Relaxed point defects in CaGdPt2 (P4/mmm)

Each is one defect in a periodic cell, named by the atoms that it adds and removes. Nearby atoms may have rearranged, and its site needn't be the most stable one. Unless it was free, the lattice is the bulk crystal's, which may come from another functional.

One Ca vacancy (Ca31Gd32Pt64, net moment 0.3 μB), relaxed in r2SCAN:
127
Lattice="6.9983 6.9983 0 6.9983 -6.9983 0 0 0 -28.0555" pbc="T T T"
Pt 5.234 -1.764 -26.235
Pt 8.763 -1.764 -26.235
Pt 5.234 1.764 -26.235
Pt 8.763 1.764 -26.235
Pt 5.117 -5.117 -26.107
Pt 1.881 -1.881 -26.107
Pt 1.881 1.881 -26.107
Pt 5.117 5.117 -26.107
Gd 0 0 -24.868
Gd 6.998 0 -24.614
Gd 6.998 -3.471 -24.545
Gd 3.527 0 -24.545
Gd 10.469 0 -24.545
Gd 6.998 3.471 -24.545
Gd 3.499 -3.499 -24.44
Gd 3.499 3.499 -24.44
Pt 5.327 -5.327 -22.94
Pt 1.671 -1.671 -22.94
Pt 5.288 -1.711 -22.876
Pt 8.709 -1.711 -22.876
Pt 1.671 1.671 -22.94
Pt 5.288 1.711 -22.876
Pt 8.709 1.711 -22.876
Pt 5.327 5.327 -22.94
Ca 0 0 -21.077
Ca 3.499 -3.499 -21.042
Ca 6.998 -3.515 -21.049
Ca 3.483 0 -21.049
Ca 6.998 0 -21.026
Ca 10.514 0 -21.049
Ca 3.499 3.499 -21.042
Ca 6.998 3.515 -21.049
Pt 5.245 -5.245 -19.175
Pt 1.754 -1.754 -19.175
Pt 5.243 -1.756 -19.182
Pt 8.754 -1.756 -19.182
Pt 1.754 1.754 -19.175
Pt 5.243 1.756 -19.182
Pt 8.754 1.756 -19.182
Pt 5.245 5.245 -19.175
Gd 3.499 -3.499 -17.53
Gd 6.998 -3.498 -17.536
Gd 0 0 -17.543
Gd 3.5 0 -17.536
Gd 6.998 0 -17.537
Gd 10.496 0 -17.536
Gd 3.499 3.499 -17.53
Gd 6.998 3.498 -17.536
Pt 5.252 -5.252 -15.886
Pt 1.747 -1.747 -15.886
Pt 5.251 -1.747 -15.887
Pt 8.745 -1.747 -15.887
Pt 1.747 1.747 -15.886
Pt 5.251 1.747 -15.887
Pt 8.745 1.747 -15.887
Pt 5.252 5.252 -15.886
Ca 3.499 -3.499 -14.028
Ca 6.998 -3.499 -14.028
Ca 0 0 -14.028
Ca 3.499 0 -14.028
Ca 6.998 0 -14.028
Ca 10.497 0 -14.028
Ca 3.499 3.499 -14.028
Ca 6.998 3.499 -14.028
Pt 5.252 -5.252 -12.169
Pt 1.747 -1.747 -12.169
Pt 5.251 -1.747 -12.169
Pt 8.745 -1.747 -12.169
Pt 1.747 1.747 -12.169
Pt 5.251 1.747 -12.169
Pt 8.745 1.747 -12.169
Pt 5.252 5.252 -12.169
Gd 3.499 -3.499 -10.525
Gd 6.998 -3.498 -10.52
Gd 0 0 -10.512
Gd 3.5 0 -10.52
Gd 6.998 0 -10.519
Gd 10.496 0 -10.52
Gd 3.499 3.499 -10.525
Gd 6.998 3.498 -10.52
Pt 5.245 -5.245 -8.88
Pt 1.754 -1.754 -8.88
Pt 5.243 -1.756 -8.873
Pt 8.754 -1.756 -8.873
Pt 1.754 1.754 -8.88
Pt 5.243 1.756 -8.873
Pt 8.754 1.756 -8.873
Pt 5.245 5.245 -8.88
Ca 3.499 -3.499 -7.014
Ca 6.998 -3.515 -7.007
Ca 0 0 -6.979
Ca 3.483 0 -7.007
Ca 6.998 0 -7.03
Ca 10.514 0 -7.007
Ca 3.499 3.499 -7.014
Ca 6.998 3.515 -7.007
Pt 5.288 -1.711 -5.179
Pt 8.709 -1.711 -5.179
Pt 5.288 1.711 -5.179
Pt 8.709 1.711 -5.179
Pt 5.327 -5.327 -5.115
Pt 1.671 -1.671 -5.115
Pt 1.671 1.671 -5.115
Pt 5.327 5.327 -5.115
Gd 3.499 -3.499 -3.616
Gd 3.499 3.499 -3.616
Gd 6.998 -3.471 -3.51
Gd 3.527 0 -3.51
Gd 10.469 0 -3.51
Gd 6.998 3.471 -3.51
Gd 6.998 0 -3.441
Gd 0 0 -3.188
Pt 5.117 -5.117 -1.949
Pt 1.881 -1.881 -1.949
Pt 1.881 1.881 -1.949
Pt 5.117 5.117 -1.949
Pt 5.234 -1.764 -1.821
Pt 8.763 -1.764 -1.821
Pt 5.234 1.764 -1.821
Pt 8.763 1.764 -1.821
Ca 6.998 -3.756 0
Ca 3.499 -3.499 0
Ca 3.242 0 0
Ca 6.998 0 0
Ca 10.754 0 0
Ca 3.499 3.499 0
Ca 6.998 3.756 0

One Gd vacancy (Ca32Gd31Pt64, net moment 7 μB), relaxed in r2SCAN:
127
Lattice="6.9983 6.9983 0 6.9983 -6.9983 0 0 0 -28.0555" pbc="T T T"
Ca 6.998 -3.454 -28.045
Ca 3.544 0 -28.045
Ca 6.998 0 -28.014
Ca 10.453 0 -28.045
Ca 6.998 3.454 -28.045
Ca 0 0 -27.714
Pt 5.117 -5.117 -26.337
Pt 1.882 -1.882 -26.337
Pt 1.882 1.882 -26.337
Pt 5.117 5.117 -26.337
Pt 5.244 -1.754 -26.133
Pt 8.752 -1.754 -26.133
Pt 5.244 1.754 -26.133
Pt 8.752 1.754 -26.133
Gd 6.998 0 -24.55
Gd 6.998 -3.749 -24.549
Gd 3.499 -3.499 -24.549
Gd 3.25 0 -24.549
Gd 10.747 0 -24.549
Gd 3.499 3.499 -24.549
Gd 6.998 3.749 -24.549
Pt 5.245 -1.754 -22.967
Pt 8.752 -1.754 -22.967
Pt 5.245 1.754 -22.967
Pt 8.752 1.754 -22.967
Pt 5.117 -5.117 -22.761
Pt 1.882 -1.882 -22.761
Pt 1.882 1.882 -22.761
Pt 5.117 5.117 -22.761
Ca 0 0 -21.381
Ca 6.998 -3.454 -21.052
Ca 3.544 0 -21.052
Ca 6.998 0 -21.083
Ca 10.452 0 -21.052
Ca 6.998 3.454 -21.052
Ca 3.499 -3.499 -20.994
Ca 3.499 3.499 -20.994
Pt 5.274 -5.274 -19.236
Pt 1.724 -1.724 -19.236
Pt 5.269 -1.729 -19.166
Pt 8.727 -1.729 -19.166
Pt 1.724 1.724 -19.236
Pt 5.269 1.729 -19.166
Pt 8.727 1.729 -19.166
Pt 5.274 5.274 -19.236
Gd 3.499 -3.499 -17.553
Gd 6.998 -3.51 -17.551
Gd 0 0 -17.613
Gd 3.488 0 -17.551
Gd 10.508 0 -17.551
Gd 3.499 3.499 -17.553
Gd 6.998 3.51 -17.551
Gd 6.998 0 -17.518
Pt 5.251 -5.251 -15.911
Pt 5.241 -1.758 -15.895
Pt 8.756 -1.758 -15.895
Pt 1.747 -1.747 -15.911
Pt 1.747 1.747 -15.911
Pt 5.241 1.758 -15.895
Pt 8.756 1.758 -15.895
Pt 5.251 5.251 -15.911
Ca 0 0 -14.053
Ca 3.499 -3.499 -14.037
Ca 6.998 -3.501 -14.037
Ca 3.498 0 -14.037
Ca 6.998 0 -14.03
Ca 10.499 0 -14.037
Ca 3.499 3.499 -14.037
Ca 6.998 3.501 -14.037
Pt 5.25 -5.25 -12.169
Pt 1.748 -1.748 -12.169
Pt 5.249 -1.75 -12.172
Pt 8.748 -1.75 -12.172
Pt 1.748 1.748 -12.169
Pt 5.249 1.75 -12.172
Pt 8.748 1.75 -12.172
Pt 5.25 5.25 -12.169
Gd 3.499 -3.499 -10.521
Gd 6.998 -3.498 -10.521
Gd 0 0 -10.521
Gd 3.5 0 -10.521
Gd 6.998 0 -10.521
Gd 10.497 0 -10.521
Gd 3.499 3.499 -10.521
Gd 6.998 3.498 -10.521
Pt 5.25 -5.25 -8.876
Pt 1.748 -1.748 -8.876
Pt 5.249 -1.75 -8.873
Pt 8.748 -1.75 -8.873
Pt 1.748 1.748 -8.876
Pt 5.249 1.75 -8.873
Pt 8.748 1.75 -8.873
Pt 5.25 5.25 -8.876
Ca 3.499 -3.499 -7.005
Ca 6.998 -3.501 -7.005
Ca 0 0 -6.989
Ca 3.497 0 -7.005
Ca 6.998 0 -7.012
Ca 10.499 0 -7.005
Ca 3.499 3.499 -7.005
Ca 6.998 3.501 -7.005
Pt 5.251 -5.251 -5.128
Pt 5.24 -1.758 -5.144
Pt 8.756 -1.758 -5.144
Pt 1.747 -1.747 -5.128
Pt 1.747 1.747 -5.128
Pt 5.24 1.758 -5.144
Pt 8.756 1.758 -5.144
Pt 5.251 5.251 -5.128
Gd 3.499 -3.499 -3.488
Gd 6.998 -3.51 -3.49
Gd 3.488 0 -3.49
Gd 6.998 0 -3.523
Gd 10.509 0 -3.49
Gd 3.499 3.499 -3.488
Gd 6.998 3.51 -3.49
Gd 0 0 -3.427
Pt 5.269 -1.729 -1.873
Pt 8.728 -1.729 -1.873
Pt 5.269 1.729 -1.873
Pt 8.728 1.729 -1.873
Pt 5.274 -5.274 -1.802
Pt 1.724 -1.724 -1.802
Pt 1.724 1.724 -1.802
Pt 5.274 5.274 -1.802
Ca 3.499 -3.499 -0.047
Ca 3.499 3.499 -0.047

One Pt vacancy (Ca32Gd32Pt63), relaxed in r2SCAN:
127
Lattice="6.9983 6.9983 0 6.9983 -6.9983 0 0 0 -28.0555" pbc="T T T"
Ca 3.5 -3.498 -28.05
Ca 6.998 -0.001 -28.05
Ca 10.498 -0.001 -28.05
Ca 6.998 3.5 -28.05
Pt 5.249 -5.249 -26.199
Pt 1.75 -1.749 -26.199
Pt 5.249 -1.75 -26.201
Pt 8.748 -1.75 -26.199
Pt 1.75 1.75 -26.2
Pt 5.248 1.75 -26.199
Pt 8.748 1.75 -26.19
Pt 5.249 5.249 -26.201
Gd 6.998 -3.498 -24.553
Gd -0.001 -0.001 -24.553
Gd 3.5 -0.001 -24.553
Gd 3.5 3.5 -24.553
Gd 3.5 -3.498 -24.549
Gd 6.998 -0.001 -24.549
Gd 10.498 -0.001 -24.549
Gd 6.998 3.5 -24.549
Pt 5.25 -5.249 -22.906
Pt 8.748 -1.75 -22.906
Pt 1.75 -1.749 -22.906
Pt 5.249 -1.75 -22.907
Pt 1.75 1.75 -22.924
Pt 5.248 1.75 -22.906
Pt 8.748 1.75 -22.907
Pt 5.249 5.249 -22.907
Ca 3.5 -3.499 -21.042
Ca 6.999 -3.5 -21.043
Ca 0.001 0.001 -21.043
Ca 3.498 0.001 -21.043
Ca 6.998 0 -21.042
Ca 10.498 0 -21.042
Ca 3.498 3.498 -21.043
Ca 6.998 3.5 -21.042
Pt 5.249 -5.249 -19.179
Pt 1.75 -1.75 -19.179
Pt 5.249 -1.75 -19.18
Pt 8.748 -1.749 -19.179
Pt 1.75 1.75 -19.171
Pt 5.249 1.75 -19.179
Pt 8.748 1.75 -19.177
Pt 5.249 5.249 -19.18
Gd 3.5 -3.499 -17.534
Gd 6.998 -3.499 -17.533
Gd -0.001 -0.001 -17.533
Gd 3.5 -0.001 -17.533
Gd 6.998 0 -17.534
Gd 10.498 0 -17.534
Gd 3.5 3.5 -17.533
Gd 6.998 3.5 -17.534
Pt 5.249 -5.249 -15.886
Pt 1.75 -1.75 -15.886
Pt 5.249 -1.75 -15.882
Pt 8.748 -1.749 -15.886
Pt 1.75 1.75 -15.887
Pt 5.249 1.75 -15.886
Pt 8.748 1.75 -15.888
Pt 5.249 5.249 -15.882
Ca 3.499 -3.499 -14.028
Ca 6.997 -3.498 -14.029
Ca 3.5 -0.001 -14.029
Ca 6.998 0 -14.028
Ca 10.497 0 -14.028
Ca 3.5 3.5 -14.029
Ca 6.998 3.499 -14.028
Ca 6.997 6.997 -14.029
Pt 5.249 -5.249 -12.171
Pt 8.748 -1.75 -12.171
Pt 1.75 -1.749 -12.171
Pt 5.249 -1.75 -12.167
Pt 1.75 1.75 -12.165
Pt 5.248 1.75 -12.171
Pt 8.748 1.75 -12.174
Pt 5.249 5.249 -12.167
Gd 6.999 -3.5 -10.525
Gd 0 0 -10.525
Gd 3.499 0 -10.525
Gd 6.999 0.001 -10.524
Gd 10.497 0.001 -10.524
Gd 3.499 3.499 -10.525
Gd 6.999 3.498 -10.524
Gd 10.497 3.498 -10.524
Pt 5.254 -5.249 -8.883
Pt 8.748 -1.755 -8.883
Pt 1.75 -1.744 -8.883
Pt 5.249 -1.75 -8.882
Pt 1.75 1.75 -8.863
Pt 5.244 1.75 -8.883
Pt 8.748 1.75 -8.876
Pt 5.249 5.249 -8.882
Ca 6.983 -3.484 -7.022
Ca 3.514 -0.015 -7.022
Ca 6.999 0.001 -7.018
Ca 10.497 0.001 -7.018
Ca 3.514 3.514 -7.022
Ca 6.999 3.498 -7.018
Ca 10.497 3.498 -7.018
Ca 6.983 6.983 -7.022
Pt 8.748 1.75 -5.151
Pt 5.268 -5.249 -5.141
Pt 8.748 -1.768 -5.141
Pt 1.75 -1.731 -5.141
Pt 5.249 -1.75 -5.147
Pt 5.23 1.75 -5.141
Pt 5.249 5.249 -5.147
Gd 6.988 -3.488 -3.495
Gd 3.51 -0.011 -3.495
Gd 7 0.002 -3.496
Gd 10.496 0.002 -3.496
Gd 3.51 3.51 -3.495
Gd 7 3.498 -3.496
Gd 10.496 3.498 -3.496
Gd 6.988 6.988 -3.495
Pt 5.249 -1.75 -1.876
Pt 1.75 1.75 -1.931
Pt 8.748 1.75 -1.855
Pt 5.249 5.249 -1.876
Pt 8.748 -1.739 -1.84
Pt 5.26 1.75 -1.84
Pt 12.236 1.75 -1.84
Pt 8.748 5.238 -1.84
Ca 6.996 -3.497 0.002
Ca 3.501 -0.002 0.002
Ca 3.501 3.501 0.002
Ca 6.996 6.996 0.002
